Relaxed structures from a DFT study of Ni substituting for Al at the Σ3 (112)[1-10] symmetric tilt grain boundary in CsCl-type NiAl

They can include metastable forms and reference structures, such as a clean host or a free molecule. Learned potentials proposed many of the starting structures, and made any amorphous part.

A periodic cell (Al87Ni89), relaxed in r2SCAN with the first 24 atoms held:
176
Lattice="8.0999 4.9602 0 -8.0999 4.9602 0 0 0 25.9508" pbc="T T T"
Al -1.013 0.835 0
Ni -5.063 3.319 0
Ni -1.013 3.319 0
Ni 3.037 3.319 0
Al -5.063 5.794 0
Al -1.012 5.795 0
Al 3.037 5.795 0
Ni -1.012 8.279 0
Al -3.038 2.48 1.306
Al 1.012 2.48 1.306
Ni -7.088 4.926 1.26
Ni -3.038 4.926 1.26
Ni 1.012 4.926 1.26
Ni 5.063 4.926 1.26
Al -3.037 7.44 1.306
Al 1.012 7.44 1.306
Al -3.038 2.48 24.645
Al 1.012 2.48 24.645
Al -3.037 7.44 24.645
Al 1.012 7.44 24.645
Ni -7.088 4.926 24.691
Ni -3.038 4.926 24.691
Ni 1.012 4.926 24.691
Ni 5.063 4.926 24.691
Ni -1.013 1.653 2.355
Al -5.063 4.14 2.386
Al -1.013 4.142 2.388
Al 3.038 4.139 2.385
Ni -5.063 6.609 2.355
Ni -1.013 6.613 2.358
Ni 3.037 6.609 2.355
Al -1.013 9.103 2.387
Al 1.011 0.834 3.564
Ni -3.037 3.333 3.584
Ni 1.012 3.333 3.583
Ni 5.064 3.332 3.584
Al -3.037 5.794 3.564
Al 1.011 5.794 3.564
Al 5.063 5.795 3.564
Ni 1.011 8.292 3.584
Al -1.013 2.497 4.732
Al 3.037 2.494 4.728
Ni -5.063 4.977 4.736
Ni -1.013 4.984 4.746
Ni 3.037 4.978 4.736
Ni 7.087 4.981 4.743
Al -1.013 7.458 4.736
Al 3.038 7.454 4.728
Ni 1.011 1.68 5.888
Al -3.036 4.155 5.918
Al 1.011 4.155 5.918
Al 5.063 4.154 5.916
Ni -3.037 6.639 5.888
Ni 1.012 6.639 5.888
Ni 5.063 6.64 5.888
Al 1.011 9.114 5.916
Al -1.013 0.837 7.075
Ni -5.06 3.306 7.091
Ni -1.012 3.311 7.105
Ni 3.035 3.306 7.091
Al -5.066 5.793 7.067
Al -1.013 5.803 7.08
Al 3.041 5.793 7.068
Ni -1.013 8.279 7.116
Al -3.037 7.457 8.247
Al 1.012 7.457 8.247
Al -3.039 2.496 8.252
Al 1.013 2.496 8.252
Ni -7.099 4.967 8.252
Ni -3.04 4.976 8.26
Ni 1.015 4.977 8.26
Ni 5.074 4.967 8.252
Ni -1.013 1.662 9.398
Al -5.067 4.16 9.414
Al -1.013 4.172 9.424
Al 3.042 4.16 9.414
Ni -5.055 6.619 9.391
Ni -1.013 6.63 9.396
Ni 3.028 6.619 9.391
Al -1.012 9.092 9.492
Al 1.015 0.863 10.587
Ni 5.049 3.349 10.592
Ni -3.043 3.366 10.606
Ni 1.017 3.365 10.606
Al 5.058 5.824 10.587
Al -3.002 5.858 10.623
Al 0.976 5.857 10.622
Ni 1.026 8.309 10.592
Al 3.03 2.516 11.664
Al -1.013 2.56 11.664
Ni -5.064 5.024 11.708
Ni 3.039 5.024 11.709
Ni -1.013 5.07 11.74
Ni 7.087 5.119 11.734
Al 3.043 7.476 11.664
Ni -1.014 7.537 11.758
Al 5.107 4.088 12.928
Al 0.966 9.048 12.928
Ni 1.009 1.632 12.969
Al -3.038 4.116 12.97
Al 1.012 4.115 12.97
Ni -3.107 6.567 12.986
Ni 1.076 6.567 12.984
Ni 5.06 6.593 12.969
Al -1.014 7.367 14.123
Ni -1.013 4.918 14.241
Ni 7.087 4.933 14.214
Ni -5.074 4.959 14.213
Ni 3.046 4.959 14.213
Al -1.014 2.418 14.273
Al 3.031 2.447 14.274
Al 3.04 7.407 14.274
Al 1.008 0.787 15.344
Ni -3.036 3.279 15.323
Ni 1.008 3.279 15.323
Ni 5.081 3.279 15.296
Al 5.065 5.747 15.343
Al -3.041 5.752 15.344
Al 1.015 5.752 15.344
Ni 0.992 8.239 15.296
Al -5.072 4.1 16.518
Al -1.013 4.099 16.532
Al 3.045 4.1 16.518
Ni -1.013 6.577 16.502
Ni 3.043 6.564 16.55
Al -1.013 9.051 16.506
Ni -1.014 1.599 16.558
Ni -5.07 6.564 16.551
Al -3.038 2.443 17.694
Al 1.011 2.443 17.694
Ni -7.096 4.913 17.695
Ni -3.042 4.917 17.69
Ni 1.017 4.917 17.69
Ni 5.071 4.913 17.694
Al -3.035 7.402 17.679
Al 1.009 7.402 17.679
Ni -5.068 3.262 18.846
Ni 3.043 3.262 18.845
Ni -1.013 8.227 18.838
Al -1.013 0.794 18.88
Ni -1.013 3.27 18.853
Al -5.065 5.751 18.875
Al -1.013 5.758 18.858
Al 3.039 5.751 18.875
Al -3.04 4.121 20.029
Al 1.014 4.121 20.029
Al 5.064 4.119 20.031
Al 1.01 9.079 20.031
Ni 1.012 1.648 20.062
Ni -3.035 6.608 20.051
Ni 1.009 6.608 20.052
Ni 5.061 6.607 20.062
Al -1.013 2.472 21.22
Al 3.039 2.469 21.217
Ni -5.064 4.953 21.207
Ni -1.013 4.956 21.198
Ni 3.038 4.953 21.208
Ni 7.087 4.956 21.211
Al -1.013 7.431 21.214
Al 3.035 7.429 21.217
Al 1.012 0.818 22.387
Ni -3.04 3.316 22.365
Ni 1.015 3.316 22.365
Ni 5.064 3.315 22.365
Al -3.037 5.778 22.383
Al 1.011 5.778 22.383
Al 5.061 5.779 22.387
Ni 1.011 8.275 22.365
Ni -1.013 1.643 23.596
Al -5.063 4.132 23.563
Al -1.013 4.133 23.561
Al 3.037 4.132 23.564
Ni -5.062 6.602 23.595
Ni -1.012 6.602 23.593
Ni 3.036 6.602 23.594
Al -1.013 9.092 23.564

A periodic cell (Al87Ni89), relaxed in r2SCAN with the first 24 atoms held:
176
Lattice="8.0999 4.9602 0 -8.0999 4.9602 0 0 0 25.9508" pbc="T T T"
Al -1.013 0.835 0
Ni -5.063 3.319 0
Ni -1.013 3.319 0
Ni 3.037 3.319 0
Al -5.063 5.794 0
Al -1.012 5.795 0
Al 3.037 5.795 0
Ni -1.012 8.279 0
Al -3.038 2.48 1.306
Al 1.012 2.48 1.306
Ni -7.088 4.926 1.26
Ni -3.038 4.926 1.26
Ni 1.012 4.926 1.26
Ni 5.063 4.926 1.26
Al -3.037 7.44 1.306
Al 1.012 7.44 1.306
Al -3.038 2.48 24.645
Al 1.012 2.48 24.645
Al -3.037 7.44 24.645
Al 1.012 7.44 24.645
Ni -7.088 4.926 24.691
Ni -3.038 4.926 24.691
Ni 1.012 4.926 24.691
Ni 5.063 4.926 24.691
Ni -1.013 1.647 2.353
Al -5.063 4.137 2.387
Al -1.013 4.137 2.384
Al 3.038 4.137 2.387
Ni -5.063 6.606 2.354
Ni -1.013 6.608 2.36
Ni 3.038 6.607 2.355
Al -1.013 9.098 2.39
Al 1.01 0.827 3.564
Ni -3.037 3.325 3.581
Ni 1.011 3.325 3.581
Ni 5.063 3.323 3.583
Al -3.038 5.789 3.566
Al 1.012 5.789 3.566
Al 5.063 5.787 3.564
Ni 1.012 8.283 3.583
Al -1.013 2.481 4.729
Al 3.034 2.486 4.73
Ni -5.063 4.971 4.737
Ni -1.013 4.965 4.734
Ni 3.036 4.972 4.737
Al -1.013 7.446 4.738
Al 3.041 7.446 4.73
Ni 7.087 4.97 4.75
Ni 1.002 1.664 5.892
Al -3.041 4.14 5.912
Al 1.016 4.14 5.912
Al 5.061 4.142 5.912
Ni -3.043 6.632 5.898
Ni 1.018 6.632 5.897
Ni 5.072 6.624 5.892
Al 1.013 9.102 5.912
Al -1.013 0.791 7.112
Ni -5.072 3.293 7.097
Ni -1.013 3.282 7.085
Ni 3.046 3.292 7.098
Al -5.069 5.784 7.07
Al -1.013 5.777 7.054
Al 3.043 5.783 7.071
Ni -1.013 8.248 7.089
Al -3.04 2.49 8.246
Al 1.013 2.49 8.246
Ni -7.085 4.964 8.241
Ni -3.037 4.974 8.235
Ni 1.011 4.972 8.235
Ni 5.06 4.964 8.242
Al -3.002 7.478 8.279
Al 0.976 7.477 8.278
Ni -1.014 1.672 9.393
Al -5.055 4.149 9.409
Al -1.013 4.146 9.412
Al 3.029 4.149 9.409
Ni -5.064 6.612 9.39
Ni -1.013 6.576 9.37
Ni 3.036 6.612 9.39
Ni -1.013 9.099 9.436
Al 0.973 0.806 10.564
Ni -3.036 3.317 10.613
Ni 1.01 3.316 10.612
Ni 5.026 3.329 10.624
Al -3.041 5.795 10.585
Al 1.014 5.794 10.585
Al 5.1 5.767 10.564
Ni 1.047 8.288 10.623
Al -1.014 7.522 11.58
Al -1.014 2.518 11.668
Al 3.029 2.493 11.662
Ni -5.073 5.014 11.705
Ni 3.047 5.014 11.706
Ni 7.086 5.036 11.745
Ni -1.013 5.053 11.72
Al 3.043 7.454 11.662
Ni 1.01 1.65 12.96
Al -3.039 4.136 12.966
Al 1.012 4.136 12.966
Al 5.059 4.135 12.972
Ni -3.04 6.613 12.955
Ni 1.008 6.613 12.955
Ni 5.059 6.61 12.96
Al 1.013 9.095 12.971
Ni -5.063 4.996 14.224
Ni -1.014 4.975 14.231
Ni 3.035 4.997 14.224
Ni 7.086 4.981 14.24
Al -1.014 7.425 14.236
Al -1.014 2.466 14.275
Al 3.035 2.48 14.273
Al 3.037 7.441 14.273
Ni -3.037 3.313 15.32
Ni 1.01 3.313 15.321
Ni 5.068 3.308 15.316
Al -3.037 5.782 15.346
Al 1.009 5.782 15.346
Ni 1.004 8.267 15.316
Al 1.013 0.822 15.352
Al 5.059 5.782 15.352
Al -5.066 4.13 16.526
Al -1.014 4.127 16.531
Al 3.039 4.13 16.526
Ni -5.062 6.594 16.548
Ni -1.014 6.593 16.54
Ni 3.034 6.594 16.548
Al -1.013 9.083 16.529
Ni -1.014 1.625 16.552
Al -3.039 2.471 17.694
Al 1.012 2.47 17.694
Ni -7.09 4.946 17.705
Ni -3.039 4.946 17.7
Ni 1.012 4.946 17.7
Ni 5.064 4.946 17.705
Al -3.037 7.431 17.693
Al 1.01 7.43 17.693
Ni -5.065 3.289 18.85
Al -1.013 0.817 18.882
Ni -1.013 3.289 18.853
Ni 3.038 3.289 18.851
Al -5.064 5.777 18.879
Al -1.014 5.777 18.876
Al 3.037 5.777 18.879
Ni -1.013 8.248 18.853
Al -3.039 4.139 20.034
Al 1.012 4.139 20.034
Al 5.061 4.139 20.036
Al 1.012 9.099 20.036
Ni 1.012 1.667 20.065
Ni -3.038 6.627 20.063
Ni 1.01 6.627 20.063
Ni 5.061 6.627 20.065
Al -1.013 2.484 21.222
Al 3.038 2.484 21.221
Ni -5.063 4.969 21.211
Ni -1.014 4.968 21.21
Ni 3.036 4.969 21.211
Ni 7.086 4.968 21.213
Al -1.013 7.444 21.221
Al 3.036 7.444 21.22
Al 1.012 0.826 22.388
Ni -3.039 3.323 22.365
Ni 1.013 3.322 22.365
Ni 5.062 3.323 22.367
Al -3.038 5.786 22.387
Al 1.011 5.786 22.387
Al 5.061 5.786 22.388
Ni 1.012 8.283 22.367
Ni -1.013 1.645 23.595
Al -5.063 4.136 23.565
Al -1.013 4.135 23.564
Al 3.037 4.136 23.565
Ni -5.062 6.606 23.594
Ni -1.013 6.604 23.595
Ni 3.037 6.606 23.594
Al -1.013 9.095 23.565

A periodic cell (Al87Ni89), relaxed in r2SCAN with the first 24 atoms held:
176
Lattice="8.0999 4.9602 0 -8.0999 4.9602 0 0 0 25.9508" pbc="T T T"
Al -1.013 0.835 0
Ni -5.063 3.319 0
Ni -1.013 3.319 0
Ni 3.037 3.319 0
Al -5.063 5.794 0
Al -1.012 5.795 0
Al 3.037 5.795 0
Ni -1.012 8.279 0
Al -3.038 2.48 1.306
Al 1.012 2.48 1.306
Ni -7.088 4.926 1.26
Ni -3.038 4.926 1.26
Ni 1.012 4.926 1.26
Ni 5.063 4.926 1.26
Al -3.037 7.44 1.306
Al 1.012 7.44 1.306
Al -3.038 2.48 24.645
Al 1.012 2.48 24.645
Al -3.037 7.44 24.645
Al 1.012 7.44 24.645
Ni -7.088 4.926 24.691
Ni -3.038 4.926 24.691
Ni 1.012 4.926 24.691
Ni 5.063 4.926 24.691
Ni -1.013 1.644 2.354
Al -5.062 4.133 2.385
Al -1.013 4.132 2.385
Al 3.038 4.133 2.386
Ni -5.062 6.603 2.354
Ni -1.013 6.603 2.355
Ni 3.037 6.604 2.354
Al -1.013 9.093 2.387
Al 1.012 0.819 3.563
Ni -3.038 3.322 3.586
Ni 1.013 3.316 3.583
Ni 5.062 3.319 3.584
Al -3.038 5.783 3.57
Al 1.013 5.779 3.563
Al 5.062 5.782 3.565
Ni 1.013 8.276 3.583
Al -1.015 2.474 4.731
Al 3.039 2.472 4.73
Ni -5.062 4.955 4.737
Ni -1.014 4.955 4.737
Ni 3.039 4.955 4.741
Ni 7.085 4.955 4.742
Al -1.014 7.432 4.73
Al 3.04 7.434 4.731
Ni 1.01 1.653 5.882
Al -3.038 4.129 5.928
Al 1.014 4.124 5.914
Al 5.062 4.124 5.921
Ni -3.038 6.618 5.907
Ni 1.015 6.614 5.881
Ni 5.062 6.612 5.892
Al 1.011 9.085 5.914
Al -1.012 0.8 7.07
Ni -5.065 3.275 7.107
Ni -1.01 3.275 7.107
Ni 3.046 3.27 7.1
Al -5.064 5.76 7.061
Al -1.011 5.76 7.061
Al 3.037 5.761 7.069
Ni -1.02 8.229 7.1
Ni -7.08 4.926 8.246
Ni 1.005 4.926 8.246
Al -3.038 2.455 8.252
Al 1.011 2.456 8.253
Ni -3.038 4.936 8.261
Ni 5.062 4.918 8.253
Al -3.038 7.385 8.316
Al 1.014 7.416 8.252
Ni -1.012 1.628 9.391
Al -5.034 4.138 9.436
Al -1.042 4.138 9.436
Al 3.032 4.118 9.414
Ni -5.094 6.577 9.37
Ni -0.981 6.577 9.369
Ni 3.036 6.588 9.391
Al -1.007 9.078 9.414
Al 1.008 0.798 10.593
Ni -3.038 3.298 10.627
Ni 1.029 3.283 10.628
Ni 5.062 3.356 10.615
Ni -3.038 5.806 10.62
Al 1.017 5.758 10.593
Al 5.062 5.786 10.595
Ni 0.996 8.243 10.628
Al 3.101 2.406 11.636
Al -1.078 7.366 11.635
Al -1.007 2.449 11.669
Ni -5.073 4.949 11.712
Ni -1.002 4.949 11.71
Ni 3.038 4.958 11.713
Ni 7.087 4.957 11.713
Al 3.031 7.41 11.669
Al -3.038 4.164 12.93
Ni 1.022 1.637 12.966
Al 1.01 4.122 12.968
Al 5.062 4.141 12.973
Ni -3.04 6.62 13.009
Ni 0.998 6.598 12.966
Ni 5.06 6.622 12.978
Al 1.013 9.082 12.969
Ni -5.06 5.022 14.226
Ni -1.018 5.022 14.226
Ni 3.033 5.023 14.228
Ni 7.09 5.023 14.228
Al -1.012 2.509 14.276
Al 3.034 2.511 14.266
Al -1.011 7.471 14.266
Al 3.034 7.469 14.276
Ni -3.038 3.35 15.309
Ni 1.016 3.331 15.33
Ni 5.062 3.337 15.316
Ni 1.007 8.291 15.33
Al 1.013 0.842 15.354
Al -3.038 5.811 15.361
Al 1.01 5.802 15.354
Al 5.062 5.811 15.354
Al -5.062 4.154 16.53
Al -1.014 4.154 16.53
Al 3.039 4.154 16.531
Al -1.015 9.114 16.531
Ni -1.011 1.656 16.552
Ni -5.069 6.62 16.552
Ni -1.009 6.62 16.551
Ni 3.034 6.616 16.551
Al -3.038 2.495 17.692
Al 1.011 2.493 17.699
Ni -7.086 4.968 17.708
Ni -3.038 4.971 17.706
Ni 1.01 4.967 17.707
Ni 5.062 4.971 17.706
Al -3.038 7.455 17.695
Al 1.012 7.453 17.699
Al -1.013 0.835 18.882
Ni -5.062 3.307 18.854
Ni -1.013 3.307 18.854
Ni 3.037 3.309 18.856
Al -5.062 5.795 18.882
Al -1.014 5.795 18.882
Al 3.037 5.795 18.882
Ni -1.012 8.269 18.856
Al -3.038 4.153 20.036
Al 1.011 4.153 20.038
Al 5.062 4.153 20.036
Al 1.012 9.113 20.038
Ni 1.012 1.68 20.065
Ni -3.039 6.641 20.064
Ni 1.011 6.641 20.064
Ni 5.062 6.642 20.064
Al -1.013 2.494 21.222
Al 3.037 2.494 21.223
Ni -5.064 4.979 21.213
Ni -1.013 4.978 21.213
Ni 3.037 4.978 21.212
Ni 7.086 4.978 21.212
Al -1.013 7.454 21.223
Al 3.037 7.454 21.222
Al 1.012 0.832 22.388
Ni -3.038 3.329 22.366
Ni 1.012 3.329 22.367
Ni 5.063 3.329 22.366
Al -3.038 5.792 22.388
Al 1.012 5.792 22.388
Al 5.062 5.792 22.388
Ni 1.013 8.289 22.367
Ni -1.013 1.648 23.595
Al -5.063 4.139 23.566
Al -1.013 4.139 23.566
Al 3.037 4.139 23.565
Ni -5.062 6.609 23.595
Ni -1.013 6.609 23.595
Ni 3.037 6.608 23.594
Al -1.013 9.1 23.565

A periodic cell (Al87Ni89), relaxed in r2SCAN with the first 24 atoms held:
176
Lattice="8.0999 4.9602 0 -8.0999 4.9602 0 0 0 25.9508" pbc="T T T"
Al -1.013 0.835 0
Ni -5.063 3.319 0
Ni -1.013 3.319 0
Ni 3.037 3.319 0
Al -5.063 5.794 0
Al -1.012 5.795 0
Al 3.037 5.795 0
Ni -1.012 8.279 0
Al -3.038 2.48 1.306
Al 1.012 2.48 1.306
Ni -7.088 4.926 1.26
Ni -3.038 4.926 1.26
Ni 1.012 4.926 1.26
Ni 5.063 4.926 1.26
Al -3.037 7.44 1.306
Al 1.012 7.44 1.306
Al -3.038 2.48 24.645
Al 1.012 2.48 24.645
Al -3.037 7.44 24.645
Al 1.012 7.44 24.645
Ni -7.088 4.926 24.691
Ni -3.038 4.926 24.691
Ni 1.012 4.926 24.691
Ni 5.063 4.926 24.691
Ni -1.014 1.647 2.354
Al -5.063 4.137 2.385
Al -1.013 4.137 2.385
Al 3.037 4.137 2.385
Ni -5.063 6.607 2.353
Ni -1.013 6.607 2.354
Ni 3.037 6.607 2.354
Al -1.012 9.097 2.385
Al 1.012 0.829 3.563
Ni -3.038 3.326 3.581
Ni 1.011 3.327 3.584
Ni 5.062 3.326 3.582
Al -3.038 5.788 3.561
Al 1.012 5.789 3.564
Al 5.062 5.788 3.563
Ni 1.013 8.287 3.584
Al -1.014 2.485 4.729
Al 3.037 2.486 4.726
Ni -5.062 4.97 4.738
Ni -1.014 4.97 4.738
Ni 3.037 4.97 4.737
Ni 7.087 4.97 4.737
Al -1.013 7.446 4.727
Al 3.038 7.445 4.729
Ni 1.013 1.672 5.887
Al -3.038 4.137 5.911
Al 1.01 4.144 5.915
Al 5.062 4.139 5.914
Ni -3.038 6.625 5.882
Ni 1.012 6.633 5.887
Ni 5.062 6.622 5.891
Al 1.014 9.104 5.915
Al -1.011 0.819 7.068
Ni -5.062 3.291 7.098
Ni -1.014 3.291 7.098
Ni 3.033 3.291 7.091
Al -5.062 5.78 7.07
Al -1.013 5.78 7.07
Al 3.036 5.779 7.068
Ni -1.008 8.251 7.091
Ni -3.038 4.939 8.242
Al -3.038 7.427 8.236
Al -3.038 2.467 8.253
Al 1.01 2.48 8.256
Ni 5.062 4.947 8.253
Ni -7.083 4.959 8.251
Ni 1.008 4.959 8.252
Al 1.014 7.44 8.256
Ni -1.019 1.642 9.396
Al -5.068 4.136 9.421
Al -1.008 4.137 9.421
Al 3.029 4.143 9.414
Ni -5.068 6.606 9.406
Ni -1.008 6.607 9.407
Ni 3.043 6.602 9.396
Al -1.005 9.104 9.415
Ni 5.062 3.319 10.525
Al 1.011 0.834 10.605
Ni -3.038 3.302 10.603
Ni 1.027 3.317 10.633
Al 5.062 5.75 10.641
Al -3.038 5.779 10.582
Al 1.013 5.794 10.606
Ni 0.997 8.277 10.634
Al -1.012 2.485 11.671
Al 3.107 2.525 11.69
Ni -5.062 5.008 11.715
Ni -1.015 5.008 11.715
Ni 3.029 5.005 11.733
Ni 7.095 5.007 11.734
Al 3.034 7.445 11.671
Al -1.084 7.486 11.691
Ni 1.041 1.663 12.973
Ni 5.061 4.002 12.975
Al -3.039 4.087 12.975
Al 1.002 4.14 12.974
Ni -3.04 6.5 12.975
Ni 0.978 6.623 12.973
Ni 5.06 6.567 12.974
Al 1.021 9.1 12.974
Ni -5.063 5.003 14.233
Ni -1.016 5.003 14.233
Ni 3.027 4.999 14.214
Ni 7.094 5 14.214
Al -1.012 2.48 14.278
Al 3.105 2.519 14.259
Al 3.034 7.44 14.278
Al -1.084 7.48 14.26
Al 1.01 0.831 15.343
Ni -3.039 3.298 15.345
Ni 1.026 3.314 15.315
Al 5.061 5.745 15.306
Al 1.012 5.791 15.343
Ni 0.997 8.274 15.315
Ni 5.061 3.314 15.423
Al -3.039 5.775 15.367
Al -5.068 4.133 16.528
Al -1.009 4.133 16.528
Al 3.029 4.141 16.534
Ni -5.069 6.603 16.544
Ni -1.009 6.603 16.544
Al -1.006 9.101 16.534
Ni -1.02 1.639 16.553
Ni 3.042 6.599 16.552
Al -3.038 2.465 17.696
Al 1.009 2.477 17.693
Ni -3.038 4.936 17.708
Ni 5.062 4.944 17.696
Ni -7.083 4.957 17.699
Ni 1.008 4.957 17.698
Al -3.038 7.424 17.713
Al 1.014 7.438 17.693
Al -1.012 0.817 18.881
Ni -5.062 3.289 18.852
Ni -1.014 3.289 18.852
Ni 3.032 3.289 18.859
Al -5.062 5.778 18.88
Al -1.013 5.779 18.88
Al 3.035 5.777 18.881
Ni -1.008 8.249 18.859
Al -3.038 4.135 20.039
Al 1.01 4.142 20.035
Al 5.062 4.137 20.035
Al 1.014 9.102 20.035
Ni 1.012 1.67 20.062
Ni -3.038 6.622 20.068
Ni 1.011 6.63 20.063
Ni 5.061 6.62 20.058
Al -1.014 2.483 21.221
Al 3.037 2.484 21.224
Ni -5.062 4.969 21.212
Ni -1.014 4.968 21.212
Ni 3.036 4.968 21.212
Ni 7.087 4.968 21.212
Al -1.013 7.444 21.224
Al 3.038 7.444 21.221
Al 1.012 0.828 22.387
Ni -3.038 3.324 22.37
Ni 1.011 3.325 22.367
Ni 5.062 3.324 22.368
Al -3.038 5.786 22.39
Al 1.012 5.788 22.387
Al 5.062 5.787 22.387
Ni 1.013 8.285 22.366
Ni -1.013 1.646 23.596
Al -5.063 4.137 23.565
Al -1.013 4.137 23.565
Al 3.037 4.137 23.565
Ni -5.063 6.607 23.597
Ni -1.012 6.606 23.597
Ni 3.038 6.607 23.596
Al -1.013 9.097 23.565

A slab (Al87Ni89), relaxed in r2SCAN with the first 24 atoms held:
176
Lattice="8.0999 4.9602 0 -8.0999 4.9602 0 0 0 37.57" pbc="T T F"
Al -3.037 2.486 18.064
Al 1.013 2.486 18.064
Ni -7.087 4.933 18.107
Ni -3.037 4.933 18.107
Ni 1.013 4.933 18.107
Ni 5.063 4.933 18.107
Al -3.037 7.446 18.064
Al 1.013 7.446 18.064
Al -1.012 0.849 19.371
Ni -5.062 3.335 19.375
Ni -1.012 3.335 19.375
Ni 3.038 3.335 19.375
Al -5.062 5.809 19.371
Al -1.012 5.809 19.371
Al 3.038 5.809 19.371
Ni -1.012 8.295 19.375
Ni -7.087 4.955 20.629
Ni -3.037 4.955 20.629
Ni 1.013 4.955 20.629
Ni 5.063 4.955 20.629
Al -3.037 2.508 20.678
Al 1.013 2.507 20.678
Al -3.037 7.468 20.678
Al 1.013 7.468 20.678
Al -3.039 4.103 6.503
Al 1.011 4.103 6.503
Al 5.061 4.103 6.503
Al 1.011 9.063 6.503
Ni 1.011 1.574 6.651
Ni -3.039 6.534 6.651
Ni 1.011 6.534 6.651
Ni 5.061 6.534 6.651
Al -1.013 2.479 7.501
Al 3.037 2.479 7.501
Al -1.013 7.44 7.501
Al 3.036 7.44 7.501
Ni -5.064 4.981 7.604
Ni -1.014 4.981 7.604
Ni 3.036 4.981 7.604
Ni 7.086 4.981 7.604
Al 1.012 0.807 8.839
Ni -3.038 3.287 8.804
Ni 1.012 3.287 8.804
Ni 5.062 3.287 8.804
Al -3.038 5.767 8.839
Al 1.012 5.767 8.839
Al 5.062 5.767 8.839
Ni 1.012 8.247 8.804
Ni -1.012 1.682 9.946
Al -5.063 4.146 9.935
Al -1.013 4.146 9.935
Al 3.037 4.146 9.935
Ni -5.062 6.642 9.945
Ni -1.012 6.642 9.946
Ni 3.038 6.642 9.945
Al -1.013 9.106 9.935
Al -3.038 2.472 11.135
Al 1.012 2.472 11.135
Ni -7.087 4.943 11.144
Ni -3.037 4.943 11.144
Ni 1.013 4.943 11.144
Ni 5.063 4.943 11.144
Al -3.037 7.432 11.135
Al 1.012 7.432 11.135
Al -1.012 0.829 12.292
Ni -5.062 3.303 12.279
Ni -1.012 3.303 12.279
Ni 3.038 3.303 12.279
Al -5.062 5.789 12.292
Al -1.012 5.789 12.292
Al 3.038 5.789 12.292
Ni -1.012 8.263 12.279
Ni 1.013 1.665 13.48
Al -3.037 4.14 13.465
Al 1.013 4.14 13.465
Al 5.063 4.14 13.465
Ni -3.037 6.625 13.48
Ni 1.013 6.625 13.48
Ni 5.063 6.625 13.481
Al 1.013 9.1 13.465
Al -1.012 2.483 14.644
Al 3.038 2.484 14.644
Ni -5.062 4.968 14.628
Ni -1.012 4.967 14.627
Ni 3.038 4.968 14.628
Ni 7.088 4.967 14.628
Al -1.012 7.444 14.644
Al 3.038 7.444 14.644
Al 1.013 0.83 15.806
Ni -3.037 3.326 15.788
Ni 1.014 3.326 15.788
Ni 5.063 3.326 15.788
Al -3.037 5.79 15.806
Al 1.013 5.79 15.806
Al 5.063 5.79 15.806
Ni 1.014 8.286 15.788
Ni -1.012 1.651 17.018
Al -5.062 4.141 16.985
Al -1.012 4.141 16.985
Al 3.038 4.141 16.985
Ni -5.062 6.611 17.017
Ni -1.012 6.611 17.019
Ni 3.038 6.611 17.017
Al -1.012 9.101 16.985
Ni -1.012 1.664 21.723
Ni -5.063 6.632 21.725
Ni -1.012 6.626 21.716
Ni 3.039 6.632 21.725
Al -5.061 4.162 21.76
Al -1.012 4.155 21.752
Al 3.037 4.162 21.76
Al -1.012 9.118 21.757
Al 1.014 0.848 22.936
Al -3.038 5.809 22.933
Al 1.014 5.809 22.934
Al 5.062 5.809 22.936
Ni -3.034 3.344 22.957
Ni 1.011 3.343 22.957
Ni 5.06 3.345 22.956
Ni 1.017 8.305 22.956
Al -1.012 2.489 24.09
Al 3.034 2.508 24.096
Ni -5.057 4.997 24.113
Ni -1.012 4.968 24.091
Ni 3.033 4.997 24.113
Ni 7.088 4.982 24.111
Al -1.012 7.45 24.07
Al 3.042 7.468 24.096
Ni 1.001 1.686 25.28
Al -3.037 4.167 25.288
Al 1.012 4.167 25.287
Al 5.059 4.174 25.288
Ni 5.074 6.646 25.28
Ni -3.039 6.654 25.276
Ni 1.014 6.654 25.276
Al 1.017 9.134 25.288
Ni -5.069 3.333 26.44
Ni -1.013 3.273 26.423
Ni 3.045 3.332 26.44
Al -5.061 5.829 26.434
Al -1.013 5.783 26.404
Al 3.036 5.829 26.435
Ni -1.013 8.229 26.354
Al -1.013 0.786 26.484
Al -3.041 2.544 27.634
Al 1.015 2.544 27.633
Ni -7.058 5.058 27.64
Ni -3.033 5.053 27.619
Ni 1.007 5.052 27.618
Ni 5.032 5.058 27.64
Al -2.982 7.546 27.648
Al 0.956 7.546 27.648
Ni -1.013 9.067 28.643
Al -1.013 4.135 28.71
Al -5.047 4.184 28.727
Al 3.021 4.184 28.727
Ni -1.014 6.574 28.721
Ni -5.041 6.671 28.747
Ni 3.014 6.671 28.747
Ni -1.013 1.662 28.764
Ni 5.041 3.425 29.947
Ni 1.032 8.385 29.946
Al 1.033 0.899 30.041
Ni -3.038 3.398 29.968
Ni 1.011 3.397 29.966
Al 5.04 5.86 30.041
Al -3.038 5.862 30.052
Al 1.011 5.862 30.05
Ni 7.087 4.991 30.799
Ni -1.013 4.941 30.882
Ni -5.046 4.966 30.915
Ni 3.019 4.966 30.915
Al -1.013 7.542 30.918
Al -1.014 2.501 31.06
Al 3.051 2.531 31.055
Al 3.021 7.492 31.054
